Relaxed structures: I4/mmm Y2BiO2(101) on Cmcm CaAg(010)

2 cells of Y2BiO2(101) on 3 of CaAg(010), with [010] along [100]; the film is strained by +3.2% and +1.0% in the plane and −2.5% along its normal. The learned potential PET-MAD placed the film on the substrate, for up to three pairs of terminations. DFT then relaxed up to 6 Å on each side of the interface, with the rest of the substrate held and the rest of the film rigid, and the same atoms of each slab alone.

The interface (18 Ag, 8 Bi, 18 Ca, 16 O and 16 Y atoms), relaxed in r2SCAN+rVV10:
76
Lattice="3.9794 0 0 0 14.0859 0 0 0 43.2" pbc="T T F"
Ca 0.002 1.175 6.754
Ca 0.002 5.87 6.754
Ca 0.002 10.566 6.754
Ag 1.988 3.523 7.528
Ag 1.988 8.218 7.528
Ag 1.988 12.913 7.528
Ag 1.99 1.174 9.146
Ag 1.99 5.869 9.146
Ag 1.99 10.565 9.146
Ca 3.976 3.521 9.909
Ca 3.976 8.216 9.909
Ca 3.976 12.912 9.909
Ca 1.99 1.174 12.317
Ca 1.99 5.869 12.317
Ca 1.99 10.564 12.317
Ag 0 3.522 13.092
Ag 0 8.217 13.092
Ag 0 12.912 13.092
Ag 0 1.174 14.741
Ag 0 5.869 14.741
Ag 0 10.564 14.741
Ca 1.99 3.522 15.517
Ca 1.99 8.217 15.517
Ca 1.99 12.912 15.517
Ca 3.875 1.331 17.865
Ca 0.154 10.5 17.879
Ca 3.938 5.878 18.101
Ag 1.972 12.981 18.55
Ag 1.836 3.621 18.804
Ag 2.142 8.207 18.866
Ag 1.832 1.22 20.178
Ag 2.348 10.72 20.162
Ag 1.866 5.852 20.574
Ca 3.91 13.094 20.884
Ca 3.644 3.37 21.349
Ca 0.864 8.77 21.644
Bi 3.155 6.733 23.163
Bi 1.484 13.821 23.409
O 1.141 10.057 23.513
O 3.366 3.362 23.57
Y 3.131 11.056 23.906
Y 1.336 4.425 24.191
Y 3.345 1.735 25.117
Y 1.193 8.549 25.209
O 1.348 2.703 25.485
O 3.183 9.598 25.473
Bi 1.309 12.855 26.413
Bi 3.275 5.85 26.544
O 3.301 2.105 27.301
O 1.236 9.145 27.321
Y 3.225 10.168 27.638
Y 1.313 3.145 27.66
Y 3.265 0.459 28.805
Y 1.275 7.502 28.805
O 1.274 1.492 29.094
O 3.264 8.535 29.094
Bi 3.26 4.783 30.016
Bi 1.27 11.826 30.016
O 3.263 1.035 30.931
O 1.274 8.078 30.931
Y 1.273 2.067 31.221
Y 3.263 9.11 31.221
Y 1.273 6.383 32.327
Y 3.263 13.426 32.327
O 1.272 0.353 32.711
O 3.262 7.396 32.711
Bi 3.25 3.56 33.941
Bi 1.26 10.603 33.941
O 1.271 6.932 34.549
O 3.261 13.975 34.549
Y 1.271 0.86 34.814
Y 3.261 7.903 34.814
Y 1.275 5.386 35.962
Y 3.264 12.429 35.962
O 3.262 6.276 36.396
O 1.272 13.319 36.396

The strained slab of I4/mmm Y2BiO2(101) alone (8 Bi, 16 O and 16 Y atoms), relaxed in r2SCAN+rVV10:
40
Lattice="3.9794 0 0 0 14.0859 0 0 0 26.88" pbc="T T F"
Bi 3.264 6.598 6.908
Bi 1.274 13.641 6.908
O 3.265 3.034 7.077
O 1.275 10.078 7.077
Y 1.275 3.928 7.309
Y 3.265 10.972 7.31
Y 3.265 1.552 8.664
Y 1.276 8.596 8.664
O 1.275 2.583 8.988
O 3.265 9.626 8.988
Bi 3.267 5.812 9.849
Bi 1.277 12.855 9.848
O 3.266 2.089 10.849
O 1.276 9.133 10.849
Y 1.276 3.112 11.104
Y 3.266 10.155 11.104
Y 3.267 0.474 12.356
Y 1.277 7.517 12.356
O 1.276 1.506 12.645
O 3.266 8.55 12.645
Bi 3.262 4.797 13.567
Bi 1.272 11.84 13.567
O 3.265 1.05 14.482
O 1.276 8.093 14.482
Y 1.275 2.082 14.772
Y 3.265 9.125 14.772
Y 1.275 6.398 15.878
Y 3.265 13.441 15.878
O 1.274 0.368 16.262
O 3.264 7.411 16.262
Bi 3.252 3.575 17.492
Bi 1.263 10.618 17.492
O 1.273 6.947 18.1
O 3.263 13.989 18.1
Y 1.273 0.874 18.365
Y 3.263 7.917 18.365
Y 1.277 5.4 19.513
Y 3.267 12.443 19.513
O 3.264 6.291 19.947
O 1.274 13.334 19.947

The interface (18 Ag, 8 Bi, 18 Ca, 16 O and 16 Y atoms), relaxed in r2SCAN+rVV10:
76
Lattice="3.9794 0 0 0 14.0859 0 0 0 43.2" pbc="T T F"
Ca 0.002 1.175 6.835
Ca 0.002 5.87 6.835
Ca 0.002 10.566 6.835
Ag 1.988 3.523 7.609
Ag 1.988 8.218 7.609
Ag 1.988 12.913 7.609
Ag 1.99 1.174 9.228
Ag 1.99 5.869 9.228
Ag 1.99 10.565 9.228
Ca 3.976 3.521 9.991
Ca 3.976 8.216 9.991
Ca 3.976 12.912 9.991
Ca 1.99 1.174 12.398
Ca 1.99 5.869 12.398
Ca 1.99 10.564 12.398
Ag 0 3.522 13.174
Ag 0 8.217 13.174
Ag 0 12.912 13.174
Ag 0 1.174 14.822
Ag 0 5.869 14.822
Ag 0 10.564 14.822
Ca 1.99 3.522 15.598
Ca 1.99 8.217 15.598
Ca 1.99 12.912 15.598
Ca 0.116 0.94 17.849
Ca 3.835 6.051 17.965
Ca 3.862 10.56 18.252
Ag 1.824 3.627 18.535
Ag 1.835 8.261 18.999
Ag 1.979 12.756 19.146
Ag 2.196 1.263 19.907
Ag 1.731 5.857 20.313
Ca 3.758 3.525 20.787
Ag 1.756 10.41 20.759
Ca 3.544 7.901 21.994
Ca 0.972 0.574 22.286
Y 3.294 11.652 23.285
Y 1.477 5.106 23.373
O 3.447 6.107 23.429
O 1.306 12.804 23.362
Bi 3.184 2.403 24.105
Bi 1.407 9.246 24.349
O 3.329 12.48 25.28
O 1.424 5.645 25.403
Y 1.345 13.457 25.585
Y 3.42 6.669 25.678
Y 1.402 3.858 26.77
Y 3.354 10.789 26.79
O 3.395 4.867 27.037
O 1.363 11.841 27.042
Bi 3.372 0.994 28.177
Bi 1.391 8.046 28.259
O 1.386 4.375 28.888
O 3.375 11.418 28.888
Y 3.375 5.408 29.177
Y 1.385 12.451 29.177
Y 1.387 2.723 30.374
Y 3.377 9.766 30.374
O 3.376 3.756 30.662
O 1.386 10.799 30.662
Bi 3.372 0.004 31.584
Bi 1.382 7.046 31.584
O 1.386 3.296 32.532
O 3.376 10.339 32.532
Y 3.374 4.393 32.724
Y 1.384 11.436 32.724
Y 1.387 1.853 34.213
Y 3.376 8.896 34.213
O 3.377 2.86 34.355
O 1.387 9.903 34.355
Bi 1.381 6.246 34.959
Bi 3.371 13.289 34.959
Y 3.377 3.75 36.239
Y 1.387 10.792 36.239
O 1.386 2.843 36.296
O 3.376 9.886 36.296

The strained slab of I4/mmm Y2BiO2(101) alone (8 Bi, 16 O and 16 Y atoms), relaxed in r2SCAN+rVV10:
40
Lattice="3.9794 0 0 0 14.0859 0 0 0 26.88" pbc="T T F"
Y 1.38 4.366 6.949
O 3.369 5.276 6.905
Y 3.37 11.409 6.949
O 1.379 12.319 6.905
Bi 3.367 1.877 8.216
Bi 1.377 8.919 8.216
O 1.379 5.236 8.85
O 3.369 12.279 8.85
Y 3.368 6.243 8.974
Y 1.379 13.286 8.974
Y 1.379 3.705 10.476
Y 3.368 10.748 10.476
O 3.369 4.799 10.675
O 1.379 11.842 10.675
Bi 3.368 0.956 11.783
Bi 1.378 7.999 11.783
O 1.379 4.345 12.54
O 3.369 11.388 12.54
Y 3.368 5.377 12.83
Y 1.378 12.42 12.83
Y 1.381 2.692 14.026
Y 3.37 9.736 14.026
O 3.369 3.725 14.315
O 1.38 10.768 14.315
Bi 1.375 7.016 15.237
Bi 3.365 14.059 15.237
O 1.38 3.265 16.185
O 3.369 10.308 16.185
Y 3.368 4.363 16.377
Y 1.378 11.406 16.377
Y 1.38 1.823 17.866
Y 3.37 8.866 17.866
O 3.37 2.83 18.008
O 1.381 9.873 18.008
Bi 1.374 6.216 18.612
Bi 3.364 13.259 18.612
O 1.38 2.813 19.949
Y 3.37 3.719 19.891
O 3.369 9.856 19.949
Y 1.381 10.762 19.891

The interface (18 Ag, 8 Bi, 18 Ca, 16 O and 16 Y atoms), relaxed in r2SCAN+rVV10:
76
Lattice="3.9794 0 0 0 14.0859 0 0 0 43.2" pbc="T T F"
Ca 0.002 1.175 6.87
Ca 0.002 5.87 6.87
Ca 0.002 10.566 6.87
Ag 1.988 3.523 7.644
Ag 1.988 8.218 7.644
Ag 1.988 12.913 7.644
Ag 1.99 1.174 9.263
Ag 1.99 5.869 9.263
Ag 1.99 10.565 9.263
Ca 3.976 3.521 10.026
Ca 3.976 8.216 10.026
Ca 3.976 12.912 10.026
Ca 1.99 1.174 12.433
Ca 1.99 5.869 12.433
Ca 1.99 10.564 12.433
Ag 0 3.522 13.209
Ag 0 8.217 13.209
Ag 0 12.912 13.209
Ag 0 1.174 14.857
Ag 0 5.869 14.857
Ag 0 10.564 14.857
Ca 1.99 3.522 15.633
Ca 1.99 8.217 15.633
Ca 1.99 12.912 15.633
Ca 3.898 1.171 17.952
Ca 0.072 10.561 18.047
Ca 3.95 5.914 18.098
Ag 1.817 3.568 18.756
Ag 2.011 12.906 18.805
Ag 2.096 8.22 18.925
Ag 1.854 1.19 20.245
Ag 2.205 10.642 20.415
Ag 1.879 5.82 20.562
Ca 3.638 3.383 21.139
Ca 0.039 13.138 21.324
Ca 0.267 8.269 21.361
O 0.778 9.407 23.225
O 3.166 3.386 23.31
Y 2.754 10.584 23.556
Y 1.202 4.348 23.977
Bi 0.941 12.991 24.469
Y 3.077 1.581 24.758
Y 0.878 8.22 25.112
O 1.092 2.546 25.154
O 2.86 9.334 25.275
Bi 3.036 5.74 26.065
O 3.023 1.759 26.96
O 0.928 8.956 27.134
Y 1.034 2.858 27.389
Y 2.916 9.903 27.485
Y 2.969 0.152 28.561
Y 0.979 7.195 28.561
O 0.978 1.185 28.85
O 2.968 8.228 28.85
Bi 2.964 4.476 29.772
Bi 0.974 11.519 29.772
O 2.967 0.728 30.687
O 0.978 7.771 30.687
Y 0.977 1.76 30.976
Y 2.967 8.803 30.976
Y 0.976 6.145 32.182
Y 2.966 13.188 32.182
O 0.977 0.123 32.48
O 2.967 7.166 32.48
Bi 2.964 3.463 33.408
Bi 0.975 10.506 33.408
O 0.977 6.673 34.33
O 2.967 13.716 34.33
Y 0.975 0.65 34.658
Y 2.965 7.693 34.658
Y 0.975 5.295 35.98
Y 2.965 12.338 35.98
O 2.966 6.206 36.239
O 0.977 13.249 36.239
Bi 2.964 2.656 36.385
Bi 0.975 9.699 36.385

The strained slab of I4/mmm Y2BiO2(101) alone (8 Bi, 16 O and 16 Y atoms), relaxed in r2SCAN+rVV10:
40
Lattice="3.9794 0 0 0 14.0859 0 0 0 26.88" pbc="T T F"
O 2.984 3.026 6.946
O 0.994 10.069 6.947
Y 0.995 3.929 7.388
Y 2.983 10.972 7.389
Y 2.984 1.4 8.527
Y 0.994 8.443 8.527
O 0.994 2.381 8.806
O 2.983 9.424 8.806
Bi 2.982 5.793 9.3
Bi 0.994 12.836 9.3
O 2.984 1.908 10.636
O 0.994 8.951 10.636
Y 0.995 2.917 11.005
Y 2.984 9.96 11.005
Y 2.986 0.197 12.122
Y 0.996 7.24 12.122
O 0.995 1.229 12.411
O 2.985 8.272 12.411
Bi 2.98 4.521 13.333
Bi 0.991 11.563 13.333
O 2.984 0.773 14.248
O 0.994 7.816 14.248
Y 0.994 1.805 14.537
Y 2.984 8.848 14.537
Y 0.993 6.19 15.743
Y 2.982 13.233 15.743
O 0.994 0.167 16.041
O 2.984 7.21 16.041
Bi 2.981 3.508 16.969
Bi 0.991 10.551 16.969
O 0.994 6.717 17.891
O 2.983 13.76 17.891
Y 0.992 0.695 18.219
Y 2.982 7.738 18.219
Y 0.992 5.339 19.541
Y 2.981 12.382 19.541
O 2.983 6.251 19.8
O 0.993 13.294 19.8
Bi 2.981 2.701 19.946
Bi 0.991 9.744 19.946
